Relaxed surfaces of Cu3SbS4 (I-42m)

Miller indices refer to the conventional cell with roughly a = 5.4 Å, c = 10.8 Å. A slab's termination, or an adsorbate's site, needn't be the most stable one. Unless it was free, the lattice is the bulk crystal's, which may come from another functional.

A (102) slab with H added as an adsorbate (12 Cu, 1 H, 16 S and 4 Sb atoms), relaxed in RPBE with the first 16 atoms held:
33
Lattice="5.5015 0 0 0 15.5383 0 0 0 20.3198" pbc="T T F"
Sb 0.23 3.861 5.771
S 4.134 1.983 5.948
S 4.138 5.736 6.013
S 4.217 9.659 6.029
S 4.289 13.667 6.045
Cu 5.232 0.08 6.453
Cu 5.169 7.649 6.516
Cu 5.1 11.698 6.5
S 1.577 0.024 7.783
Cu 2.882 13.593 7.811
Cu 2.847 2.023 7.879
Cu 2.797 5.693 7.906
S 1.323 11.819 7.932
S 1.415 3.852 8.014
S 1.394 7.569 7.967
Sb 2.774 9.689 8.01
Sb 0.027 0.009 9.831
S 4.149 5.827 9.815
S 4.118 2.098 9.863
Cu 0.028 3.982 9.917
Cu 0.109 7.638 9.949
Cu 0.077 11.617 9.925
S 4.122 13.442 9.877
S 4.313 9.646 10.022
Cu 2.398 2.018 11.312
Cu 2.425 13.667 11.312
Cu 2.512 9.492 11.369
S 1.592 11.583 11.731
S 1.364 3.936 11.816
S 1.376 0.044 11.871
S 1.325 7.686 11.928
Sb 2.952 5.813 12.06
H 0.749 11.615 12.796

A (102) slab with H added as an adsorbate (12 Cu, 1 H, 16 S and 4 Sb atoms), relaxed in RPBE with the first 16 atoms held:
33
Lattice="5.5015 0 0 0 15.5383 0 0 0 20.3198" pbc="T T F"
Sb 0.23 3.861 5.771
S 4.134 1.983 5.948
S 4.138 5.736 6.013
S 4.217 9.659 6.029
S 4.289 13.667 6.045
Cu 5.232 0.08 6.453
Cu 5.169 7.649 6.516
Cu 5.1 11.698 6.5
S 1.577 0.024 7.783
Cu 2.882 13.593 7.811
Cu 2.847 2.023 7.879
Cu 2.797 5.693 7.906
S 1.323 11.819 7.932
S 1.415 3.852 8.014
S 1.394 7.569 7.967
Sb 2.774 9.689 8.01
S 4.168 2.082 9.848
S 4.172 5.779 9.847
Sb 0.027 15.508 9.819
Cu 0.089 3.933 9.936
Cu 0.015 7.677 9.856
S 4.059 13.418 9.9
S 4.368 9.706 10.015
Cu 0.167 11.678 10.03
Cu 2.451 1.978 11.295
Cu 2.341 13.548 11.343
Cu 2.564 9.801 11.371
S 1.628 7.723 11.683
S 1.416 0.03 11.831
S 1.429 3.891 11.878
S 1.458 11.613 11.888
Sb 3.164 5.573 12.097
H 1.002 7.727 12.888

A (102) slab with OH added as an adsorbate (12 Cu, 1 H, 1 O, 16 S and 4 Sb atoms), relaxed in RPBE with the first 16 atoms held:
34
Lattice="5.5015 0 0 0 15.5383 0 0 0 20.3198" pbc="T T F"
Sb 0.23 3.861 5.771
S 4.134 1.983 5.948
S 4.138 5.736 6.013
S 4.217 9.659 6.029
S 4.289 13.667 6.045
Cu 5.232 0.08 6.453
Cu 5.169 7.649 6.516
Cu 5.1 11.698 6.5
S 1.577 0.024 7.783
Cu 2.882 13.593 7.811
Cu 2.847 2.023 7.879
Cu 2.797 5.693 7.906
S 1.323 11.819 7.932
S 1.415 3.852 8.014
S 1.394 7.569 7.967
Sb 2.774 9.689 8.01
S 4.173 2.062 9.845
S 4.251 5.792 9.802
Sb 0.034 15.491 9.817
Cu 0.122 7.727 9.944
S 4.057 13.398 9.891
Cu 0.11 3.896 9.961
S 4.313 9.683 10.032
Cu 0.131 11.642 10.012
Cu 2.466 1.94 11.298
Cu 2.346 13.513 11.336
Cu 2.47 9.645 11.369
Sb 2.747 5.781 11.749
S 1.485 11.565 11.817
S 1.428 15.536 11.83
S 1.392 3.791 11.938
S 1.358 7.777 11.949
H 4.622 6.334 13.301
O 3.869 5.715 13.383

A (102) slab with OH added as an adsorbate (12 Cu, 1 H, 1 O, 16 S and 4 Sb atoms), relaxed in RPBE with the first 16 atoms held:
34
Lattice="5.5015 0 0 0 15.5383 0 0 0 20.3198" pbc="T T F"
Sb 0.23 3.861 5.771
S 4.134 1.983 5.948
S 4.138 5.736 6.013
S 4.217 9.659 6.029
S 4.289 13.667 6.045
Cu 5.232 0.08 6.453
Cu 5.169 7.649 6.516
Cu 5.1 11.698 6.5
S 1.577 0.024 7.783
Cu 2.882 13.593 7.811
Cu 2.847 2.023 7.879
Cu 2.797 5.693 7.906
S 1.323 11.819 7.932
S 1.415 3.852 8.014
S 1.394 7.569 7.967
Sb 2.774 9.689 8.01
Sb 0.024 -0.001 9.827
S 4.154 5.828 9.813
S 4.124 2.094 9.862
Cu 0.03 3.98 9.917
Cu 0.153 11.612 9.949
S 4.12 13.41 9.88
Cu 0.109 7.64 9.955
S 4.315 9.658 10.031
Cu 2.403 2.003 11.313
Cu 2.397 13.6 11.288
Cu 2.49 9.526 11.355
S 1.371 3.925 11.809
S 1.561 11.563 11.777
S 1.389 0.015 11.852
S 1.332 7.69 11.923
Sb 2.951 5.812 12.053
H 5.184 11.626 12.928
O 0.616 11.611 13.21

A (102) slab (12 Cu, 16 S and 4 Sb atoms), relaxed in RPBE with the first 16 atoms held:
32
Lattice="5.5015 0 0 0 15.5383 0 0 0 20.3198" pbc="T T F"
Sb 0.23 3.861 5.771
S 4.134 1.983 5.948
S 4.138 5.736 6.013
S 4.217 9.659 6.029
S 4.289 13.667 6.045
Cu 5.232 0.08 6.453
Cu 5.169 7.649 6.516
Cu 5.1 11.698 6.5
S 1.577 0.024 7.783
Cu 2.882 13.593 7.811
Cu 2.847 2.023 7.879
Cu 2.797 5.693 7.906
S 1.323 11.819 7.932
S 1.415 3.852 8.014
S 1.394 7.569 7.967
Sb 2.774 9.689 8.01
S 4.164 5.819 9.809
Sb 0.026 15.519 9.813
S 4.15 2.1 9.852
Cu 0.047 3.983 9.918
Cu 0.094 7.644 9.945
S 4.074 13.392 9.886
S 4.331 9.648 10.034
Cu 0.13 11.625 10.013
Cu 2.422 2.019 11.298
Cu 2.35 13.506 11.32
Cu 2.487 9.593 11.365
S 1.467 0.009 11.792
S 1.388 3.931 11.81
S 1.534 11.54 11.78
S 1.385 7.69 11.872
Sb 2.98 5.808 12.051

A (112) slab with H added as an adsorbate (9 Cu, 1 H, 12 S and 3 Sb atoms), relaxed in RPBE with the first 12 atoms held:
25
Lattice="6.7251 0 0 0 7.7803 0 0 0 21.4649" pbc="T T F"
Sb 6.68 0 5.556
Cu 3.317 1.932 6.349
S 2.227 3.89 6.308
Cu 3.317 5.849 6.349
Cu 6.71 3.89 6.378
S 2.203 0 6.687
S 5.551 1.955 6.689
S 5.551 5.826 6.689
Cu 2.224 0 9.063
Cu 5.587 1.945 9.063
Sb 2.224 3.89 9.063
Cu 5.587 5.835 9.063
S 4.467 0 9.743
S 1.045 1.851 9.916
S 4.566 3.89 9.893
S 1.045 5.929 9.916
Sb 4.453 0 12.25
Cu 1.12 1.881 12.311
Cu 4.445 3.89 12.296
Cu 1.12 5.899 12.311
S 0.003 3.89 12.834
S 0.042 0 13.045
S 3.31 1.999 13.048
S 3.31 5.781 13.048
H 6.677 3.89 14.189

A (112) slab with H added as an adsorbate (9 Cu, 1 H, 12 S and 3 Sb atoms), relaxed in RPBE with the first 12 atoms held:
25
Lattice="6.7251 0 0 0 7.7803 0 0 0 21.4649" pbc="T T F"
Sb 6.68 0 5.556
Cu 3.317 1.932 6.349
S 2.227 3.89 6.308
Cu 3.317 5.849 6.349
Cu 6.71 3.89 6.378
S 2.203 0 6.687
S 5.551 1.955 6.689
S 5.551 5.826 6.689
Cu 2.224 0 9.063
Cu 5.587 1.945 9.063
Sb 2.224 3.89 9.063
Cu 5.587 5.835 9.063
S 4.476 7.779 9.729
S 1.024 1.837 9.864
S 4.576 3.888 9.937
S 1.046 5.913 9.935
Cu 1.409 1.409 12.047
Sb 4.458 7.774 12.237
Cu 4.504 3.974 12.31
Cu 1.055 5.885 12.356
S 3.358 2.014 13.003
H 0.443 3.096 12.996
S 3.252 5.816 13.029
S 0.018 0.042 13.1
S 6.525 4.25 13.347
